Relaxed structures from a DFT study of H2 adsorbed on Ir(111) precovered with 1.9 CH2CHCH2 per nm²

They can include metastable forms and reference structures, such as a clean host or a free molecule. Learned potentials proposed many of the starting structures, and made any amorphous part.

A slab (C6H12Ir96), relaxed in rev-vdW-DF2 with the first 64 atoms held:
114
Lattice="10.9144 0 0 -5.4572 9.4522 0 0 0 27.5" pbc="T T F"
Ir 1.364 0.788 6
Ir 4.093 0.788 6
Ir 6.822 0.788 6
Ir 9.55 0.788 6
Ir 0 3.151 6
Ir 2.729 3.151 6
Ir 5.457 3.151 6
Ir 8.186 3.151 6
Ir -1.364 5.514 6
Ir 1.364 5.514 6
Ir 4.093 5.514 6
Ir 6.822 5.514 6
Ir -2.729 7.877 6
Ir 0 7.877 6
Ir 2.729 7.877 6
Ir 5.457 7.877 6
Ir 0 0 8.228
Ir 2.729 0 8.228
Ir 5.457 0 8.228
Ir 8.186 0 8.228
Ir -1.364 2.363 8.228
Ir 1.364 2.363 8.228
Ir 4.093 2.363 8.228
Ir 6.822 2.363 8.228
Ir -2.729 4.726 8.228
Ir 0 4.726 8.228
Ir 2.729 4.726 8.228
Ir 5.457 4.726 8.228
Ir -4.093 7.089 8.228
Ir -1.364 7.089 8.228
Ir 1.364 7.089 8.228
Ir 4.093 7.089 8.228
Ir 0 1.575 10.456
Ir 2.729 1.575 10.456
Ir 5.457 1.575 10.456
Ir 8.186 1.575 10.456
Ir -1.364 3.938 10.456
Ir 1.364 3.938 10.456
Ir 4.093 3.938 10.456
Ir 6.822 3.938 10.456
Ir -2.729 6.301 10.456
Ir 0 6.301 10.456
Ir 2.729 6.301 10.456
Ir 5.457 6.301 10.456
Ir -4.093 8.665 10.456
Ir -1.364 8.665 10.456
Ir 1.364 8.665 10.456
Ir 4.093 8.665 10.456
Ir 1.364 0.788 12.684
Ir 4.093 0.788 12.684
Ir 6.822 0.788 12.684
Ir 9.55 0.788 12.684
Ir 0 3.151 12.684
Ir 2.729 3.151 12.684
Ir 5.457 3.151 12.684
Ir 8.186 3.151 12.684
Ir -1.364 5.514 12.684
Ir 1.364 5.514 12.684
Ir 4.093 5.514 12.684
Ir 6.822 5.514 12.684
Ir -2.729 7.877 12.684
Ir 0 7.877 12.684
Ir 2.729 7.877 12.684
Ir 5.457 7.877 12.684
Ir 0.005 0.01 14.905
Ir 2.732 0.009 14.884
Ir 5.468 0 14.896
Ir 8.199 0.006 14.902
Ir 9.553 2.349 14.925
Ir 1.351 2.35 14.923
Ir 4.096 2.378 14.917
Ir 6.833 2.36 14.913
Ir 0.013 4.717 14.885
Ir 2.742 4.726 14.926
Ir 5.445 4.714 14.903
Ir 8.185 4.719 14.889
Ir -1.352 7.09 14.891
Ir 1.396 7.078 14.928
Ir 4.089 7.088 14.913
Ir 6.814 7.082 14.898
Ir 2.756 1.551 17.064
Ir 5.468 1.558 17.075
Ir 1.334 3.936 17.055
Ir 6.84 3.946 17.068
Ir -1.361 3.98 17.06
Ir -2.713 6.302 17.073
Ir -0.009 6.299 17.069
Ir 5.508 6.316 17.057
Ir -4.053 8.647 17.067
Ir 4.11 8.643 17.05
Ir -1.356 8.662 17.076
Ir 1.359 8.675 17.066
Ir 8.175 1.587 17.179
Ir 4.098 3.908 17.172
Ir 0.031 1.569 17.284
Ir 2.722 6.311 17.278
C 9.943 1.038 19.291
C 8.572 1.569 19.273
C 3.929 4.231 19.273
C 3.713 5.683 19.29
C 0.212 1.822 19.424
C 2.446 6.322 19.422
H 4.609 6.301 19.451
H 4.585 9.407 19.457
H 7.838 0.903 19.744
H 8.493 2.595 19.657
H 0.102 2.872 19.711
H 3.08 3.652 19.661
H 4.874 3.924 19.736
H 1.586 5.711 19.714
H 1.118 1.335 19.793
H 2.415 7.349 19.796
H -1.158 5.299 20.266
H -1.039 5.155 20.996

A slab (C6H12Ir96), relaxed in rev-vdW-DF2 with the first 64 atoms held:
114
Lattice="10.9144 0 0 -5.4572 9.4522 0 0 0 27.5" pbc="T T F"
Ir 1.364 0.788 6
Ir 4.093 0.788 6
Ir 6.822 0.788 6
Ir 9.55 0.788 6
Ir 0 3.151 6
Ir 2.729 3.151 6
Ir 5.457 3.151 6
Ir 8.186 3.151 6
Ir -1.364 5.514 6
Ir 1.364 5.514 6
Ir 4.093 5.514 6
Ir 6.822 5.514 6
Ir -2.729 7.877 6
Ir 0 7.877 6
Ir 2.729 7.877 6
Ir 5.457 7.877 6
Ir 0 0 8.228
Ir 2.729 0 8.228
Ir 5.457 0 8.228
Ir 8.186 0 8.228
Ir -1.364 2.363 8.228
Ir 1.364 2.363 8.228
Ir 4.093 2.363 8.228
Ir 6.822 2.363 8.228
Ir -2.729 4.726 8.228
Ir 0 4.726 8.228
Ir 2.729 4.726 8.228
Ir 5.457 4.726 8.228
Ir -4.093 7.089 8.228
Ir -1.364 7.089 8.228
Ir 1.364 7.089 8.228
Ir 4.093 7.089 8.228
Ir 0 1.575 10.456
Ir 2.729 1.575 10.456
Ir 5.457 1.575 10.456
Ir 8.186 1.575 10.456
Ir -1.364 3.938 10.456
Ir 1.364 3.938 10.456
Ir 4.093 3.938 10.456
Ir 6.822 3.938 10.456
Ir -2.729 6.301 10.456
Ir 0 6.301 10.456
Ir 2.729 6.301 10.456
Ir 5.457 6.301 10.456
Ir -4.093 8.665 10.456
Ir -1.364 8.665 10.456
Ir 1.364 8.665 10.456
Ir 4.093 8.665 10.456
Ir 1.364 0.788 12.684
Ir 4.093 0.788 12.684
Ir 6.822 0.788 12.684
Ir 9.55 0.788 12.684
Ir 0 3.151 12.684
Ir 2.729 3.151 12.684
Ir 5.457 3.151 12.684
Ir 8.186 3.151 12.684
Ir -1.364 5.514 12.684
Ir 1.364 5.514 12.684
Ir 4.093 5.514 12.684
Ir 6.822 5.514 12.684
Ir -2.729 7.877 12.684
Ir 0 7.877 12.684
Ir 2.729 7.877 12.684
Ir 5.457 7.877 12.684
Ir 0.004 0.007 14.906
Ir 2.734 0.007 14.887
Ir 5.468 0 14.896
Ir 8.201 0.007 14.904
Ir 1.355 2.35 14.923
Ir 9.556 2.345 14.923
Ir 4.096 2.387 14.932
Ir 6.831 2.358 14.91
Ir 0.01 4.715 14.884
Ir 2.743 4.723 14.925
Ir 5.449 4.71 14.905
Ir 8.188 4.718 14.887
Ir -1.353 7.089 14.888
Ir 1.385 7.082 14.911
Ir 4.091 7.083 14.912
Ir 6.815 7.081 14.899
Ir 2.753 1.542 17.063
Ir 5.478 1.542 17.071
Ir 1.337 3.933 17.055
Ir 6.855 3.937 17.064
Ir -1.356 3.974 17.059
Ir -2.706 6.299 17.071
Ir 0 6.298 17.07
Ir 5.514 6.305 17.056
Ir -4.053 8.64 17.07
Ir 4.113 8.629 17.053
Ir -1.35 8.655 17.076
Ir 1.368 8.658 17.069
Ir 8.178 1.581 17.179
Ir 2.712 6.304 17.182
Ir 0.035 1.562 17.281
Ir 4.112 3.912 17.261
C 9.941 1.021 19.289
C 8.572 1.553 19.274
C 4.075 5.074 19.288
C 2.925 5.986 19.278
C 0.21 1.804 19.424
C 3.994 3.657 19.409
H 5.061 5.535 19.445
H 4.583 9.39 19.452
H 7.838 0.884 19.74
H 8.493 2.578 19.661
H 0.103 2.853 19.716
H 3.035 3.221 19.703
H 2.001 5.54 19.669
H 3.132 6.956 19.747
H 1.114 1.312 19.792
H 4.871 3.116 19.773
H -0.707 5.414 20.261
H -0.572 5.278 20.991

A slab (C6H12Ir96), relaxed in rev-vdW-DF2 with the first 64 atoms held:
114
Lattice="10.9144 0 0 -5.4572 9.4522 0 0 0 27.5" pbc="T T F"
Ir 1.364 0.788 6
Ir 4.093 0.788 6
Ir 6.822 0.788 6
Ir 9.55 0.788 6
Ir 0 3.151 6
Ir 2.729 3.151 6
Ir 5.457 3.151 6
Ir 8.186 3.151 6
Ir -1.364 5.514 6
Ir 1.364 5.514 6
Ir 4.093 5.514 6
Ir 6.822 5.514 6
Ir -2.729 7.877 6
Ir 0 7.877 6
Ir 2.729 7.877 6
Ir 5.457 7.877 6
Ir 0 0 8.228
Ir 2.729 0 8.228
Ir 5.457 0 8.228
Ir 8.186 0 8.228
Ir -1.364 2.363 8.228
Ir 1.364 2.363 8.228
Ir 4.093 2.363 8.228
Ir 6.822 2.363 8.228
Ir -2.729 4.726 8.228
Ir 0 4.726 8.228
Ir 2.729 4.726 8.228
Ir 5.457 4.726 8.228
Ir -4.093 7.089 8.228
Ir -1.364 7.089 8.228
Ir 1.364 7.089 8.228
Ir 4.093 7.089 8.228
Ir 0 1.575 10.456
Ir 2.729 1.575 10.456
Ir 5.457 1.575 10.456
Ir 8.186 1.575 10.456
Ir -1.364 3.938 10.456
Ir 1.364 3.938 10.456
Ir 4.093 3.938 10.456
Ir 6.822 3.938 10.456
Ir -2.729 6.301 10.456
Ir 0 6.301 10.456
Ir 2.729 6.301 10.456
Ir 5.457 6.301 10.456
Ir -4.093 8.665 10.456
Ir -1.364 8.665 10.456
Ir 1.364 8.665 10.456
Ir 4.093 8.665 10.456
Ir 1.364 0.788 12.684
Ir 4.093 0.788 12.684
Ir 6.822 0.788 12.684
Ir 9.55 0.788 12.684
Ir 0 3.151 12.684
Ir 2.729 3.151 12.684
Ir 5.457 3.151 12.684
Ir 8.186 3.151 12.684
Ir -1.364 5.514 12.684
Ir 1.364 5.514 12.684
Ir 4.093 5.514 12.684
Ir 6.822 5.514 12.684
Ir -2.729 7.877 12.684
Ir 0 7.877 12.684
Ir 2.729 7.877 12.684
Ir 5.457 7.877 12.684
Ir 5.469 0 14.888
Ir -1.349 2.37 14.903
Ir 1.369 2.37 14.905
Ir 4.098 2.371 14.887
Ir 6.832 2.363 14.896
Ir -2.719 4.721 14.91
Ir 0.005 4.709 14.924
Ir 2.719 4.713 14.923
Ir 5.461 4.75 14.932
Ir -1.362 7.081 14.887
Ir 1.375 7.077 14.884
Ir 4.107 7.086 14.925
Ir 6.813 7.073 14.905
Ir -2.735 9.444 14.899
Ir 2.749 9.445 14.911
Ir 5.455 9.446 14.912
Ir 0.02 1.54 17.053
Ir 2.768 1.551 17.069
Ir 5.471 1.565 17.075
Ir 8.19 1.569 17.068
Ir 4.118 3.905 17.063
Ir 6.842 3.906 17.071
Ir -2.695 6.3 17.063
Ir 0.008 6.338 17.06
Ir 2.701 6.297 17.055
Ir -4.036 8.668 17.056
Ir -1.341 8.662 17.072
Ir 1.364 8.661 17.071
Ir -1.373 3.943 17.18
Ir 4.077 8.667 17.182
Ir 1.399 3.925 17.281
Ir 5.476 6.275 17.261
C 0.389 3.385 19.289
C -0.98 3.92 19.274
C 5.44 7.43 19.288
C 4.293 8.345 19.278
C 1.574 4.166 19.423
C 5.356 6.013 19.409
H -4.487 7.888 19.448
H 0.485 2.301 19.453
H -1.714 3.253 19.744
H -1.054 4.946 19.658
H 1.467 5.215 19.714
H 4.396 5.578 19.701
H 3.366 7.903 19.668
H 4.503 9.315 19.747
H 2.477 3.674 19.793
H 6.231 5.468 19.773
H 7.447 1.236 20.21
H 7.63 1.245 20.942

A slab (C6H12Ir96), relaxed in rev-vdW-DF2 with the first 64 atoms held:
114
Lattice="10.9144 0 0 -5.4572 9.4522 0 0 0 27.5" pbc="T T F"
Ir 1.364 0.788 6
Ir 4.093 0.788 6
Ir 6.822 0.788 6
Ir 9.55 0.788 6
Ir 0 3.151 6
Ir 2.729 3.151 6
Ir 5.457 3.151 6
Ir 8.186 3.151 6
Ir -1.364 5.514 6
Ir 1.364 5.514 6
Ir 4.093 5.514 6
Ir 6.822 5.514 6
Ir -2.729 7.877 6
Ir 0 7.877 6
Ir 2.729 7.877 6
Ir 5.457 7.877 6
Ir 0 0 8.228
Ir 2.729 0 8.228
Ir 5.457 0 8.228
Ir 8.186 0 8.228
Ir -1.364 2.363 8.228
Ir 1.364 2.363 8.228
Ir 4.093 2.363 8.228
Ir 6.822 2.363 8.228
Ir -2.729 4.726 8.228
Ir 0 4.726 8.228
Ir 2.729 4.726 8.228
Ir 5.457 4.726 8.228
Ir -4.093 7.089 8.228
Ir -1.364 7.089 8.228
Ir 1.364 7.089 8.228
Ir 4.093 7.089 8.228
Ir 0 1.575 10.456
Ir 2.729 1.575 10.456
Ir 5.457 1.575 10.456
Ir 8.186 1.575 10.456
Ir -1.364 3.938 10.456
Ir 1.364 3.938 10.456
Ir 4.093 3.938 10.456
Ir 6.822 3.938 10.456
Ir -2.729 6.301 10.456
Ir 0 6.301 10.456
Ir 2.729 6.301 10.456
Ir 5.457 6.301 10.456
Ir -4.093 8.665 10.456
Ir -1.364 8.665 10.456
Ir 1.364 8.665 10.456
Ir 4.093 8.665 10.456
Ir 1.364 0.788 12.684
Ir 4.093 0.788 12.684
Ir 6.822 0.788 12.684
Ir 9.55 0.788 12.684
Ir 0 3.151 12.684
Ir 2.729 3.151 12.684
Ir 5.457 3.151 12.684
Ir 8.186 3.151 12.684
Ir -1.364 5.514 12.684
Ir 1.364 5.514 12.684
Ir 4.093 5.514 12.684
Ir 6.822 5.514 12.684
Ir -2.729 7.877 12.684
Ir 0 7.877 12.684
Ir 2.729 7.877 12.684
Ir 5.457 7.877 12.684
Ir 0.002 0.014 14.91
Ir 2.731 0.003 14.887
Ir 5.471 0.003 14.924
Ir 6.827 2.349 14.901
Ir -1.358 2.361 14.932
Ir 1.356 2.358 14.902
Ir 4.104 2.352 14.913
Ir -2.703 4.702 14.929
Ir -0.002 4.718 14.905
Ir 2.721 4.717 14.907
Ir 5.468 4.719 14.893
Ir -4.088 7.084 14.895
Ir -1.351 7.084 14.884
Ir 1.368 7.112 14.926
Ir 4.095 7.095 14.884
Ir 2.725 9.445 14.902
Ir 8.193 1.561 17.046
Ir 2.738 1.562 17.066
Ir 4.107 3.942 17.074
Ir 6.809 3.942 17.063
Ir 1.409 3.958 17.059
Ir -2.726 6.312 17.072
Ir -0.01 6.305 17.059
Ir 2.764 6.282 17.072
Ir 5.464 6.297 17.076
Ir -4.079 8.649 17.073
Ir -1.397 8.64 17.06
Ir 4.119 8.636 17.063
Ir 0.014 1.544 17.175
Ir 5.442 1.578 17.18
Ir -1.369 3.948 17.277
Ir 1.379 8.633 17.286
C 6.784 0.309 19.299
C 5.648 1.243 19.275
C -0.109 1.885 19.275
C -0.355 3.333 19.285
C -1.635 3.949 19.421
H 0.526 3.973 19.443
C 1.225 8.346 19.425
H 7.773 0.753 19.477
H 4.714 0.809 19.657
H 9.984 1.289 19.695
H 0.853 1.604 19.721
H 5.865 2.21 19.747
H 8.434 3.322 19.72
H 0.254 7.921 19.698
H -1.684 4.975 19.794
H 2.09 7.791 19.797
H -2.968 8.619 20.26
H -2.891 8.738 21.001

A slab (C6H10Ir96), relaxed in rev-vdW-DF2 with the first 64 atoms held:
112
Lattice="10.9144 0 0 -5.4572 9.4522 0 0 0 27.5" pbc="T T F"
Ir 1.364 0.788 6
Ir 4.093 0.788 6
Ir 6.822 0.788 6
Ir 9.55 0.788 6
Ir 0 3.151 6
Ir 2.729 3.151 6
Ir 5.457 3.151 6
Ir 8.186 3.151 6
Ir -1.364 5.514 6
Ir 1.364 5.514 6
Ir 4.093 5.514 6
Ir 6.822 5.514 6
Ir -2.729 7.877 6
Ir 0 7.877 6
Ir 2.729 7.877 6
Ir 5.457 7.877 6
Ir 0 0 8.228
Ir 2.729 0 8.228
Ir 5.457 0 8.228
Ir 8.186 0 8.228
Ir -1.364 2.363 8.228
Ir 1.364 2.363 8.228
Ir 4.093 2.363 8.228
Ir 6.822 2.363 8.228
Ir -2.729 4.726 8.228
Ir 0 4.726 8.228
Ir 2.729 4.726 8.228
Ir 5.457 4.726 8.228
Ir -4.093 7.089 8.228
Ir -1.364 7.089 8.228
Ir 1.364 7.089 8.228
Ir 4.093 7.089 8.228
Ir 0 1.575 10.456
Ir 2.729 1.575 10.456
Ir 5.457 1.575 10.456
Ir 8.186 1.575 10.456
Ir -1.364 3.938 10.456
Ir 1.364 3.938 10.456
Ir 4.093 3.938 10.456
Ir 6.822 3.938 10.456
Ir -2.729 6.301 10.456
Ir 0 6.301 10.456
Ir 2.729 6.301 10.456
Ir 5.457 6.301 10.456
Ir -4.093 8.665 10.456
Ir -1.364 8.665 10.456
Ir 1.364 8.665 10.456
Ir 4.093 8.665 10.456
Ir 1.364 0.788 12.684
Ir 4.093 0.788 12.684
Ir 6.822 0.788 12.684
Ir 9.55 0.788 12.684
Ir 0 3.151 12.684
Ir 2.729 3.151 12.684
Ir 5.457 3.151 12.684
Ir 8.186 3.151 12.684
Ir -1.364 5.514 12.684
Ir 1.364 5.514 12.684
Ir 4.093 5.514 12.684
Ir 6.822 5.514 12.684
Ir -2.729 7.877 12.684
Ir 0 7.877 12.684
Ir 2.729 7.877 12.684
Ir 5.457 7.877 12.684
Ir 5.469 0 14.888
Ir -1.349 2.37 14.903
Ir 1.369 2.37 14.905
Ir 4.098 2.371 14.887
Ir 6.832 2.363 14.896
Ir -2.719 4.721 14.91
Ir 0.005 4.709 14.924
Ir 2.718 4.713 14.924
Ir 5.461 4.75 14.932
Ir -1.362 7.081 14.887
Ir 1.375 7.078 14.884
Ir 4.107 7.086 14.925
Ir 6.813 7.073 14.905
Ir -2.735 9.444 14.899
Ir 2.749 9.445 14.912
Ir 5.455 9.446 14.912
Ir 0.02 1.54 17.053
Ir 2.768 1.551 17.069
Ir 5.471 1.565 17.075
Ir 8.19 1.569 17.068
Ir 4.118 3.906 17.063
Ir 6.842 3.906 17.071
Ir -2.695 6.3 17.064
Ir 0.008 6.338 17.06
Ir 2.701 6.297 17.055
Ir -4.036 8.668 17.056
Ir -1.341 8.662 17.072
Ir 1.365 8.661 17.071
Ir -1.373 3.943 17.18
Ir 4.077 8.668 17.182
Ir 1.4 3.926 17.28
Ir 5.476 6.275 17.262
C 0.388 3.384 19.289
C -0.98 3.918 19.274
C 5.439 7.432 19.288
C 4.293 8.349 19.278
C 1.574 4.164 19.423
C 5.353 6.016 19.409
H -4.488 7.889 19.447
H 0.485 2.3 19.453
H -1.715 3.252 19.743
H -1.055 4.945 19.658
H 1.467 5.214 19.714
H 4.392 5.582 19.7
H 3.366 7.908 19.669
H 4.505 9.319 19.747
H 2.477 3.672 19.792
H 6.227 5.47 19.774
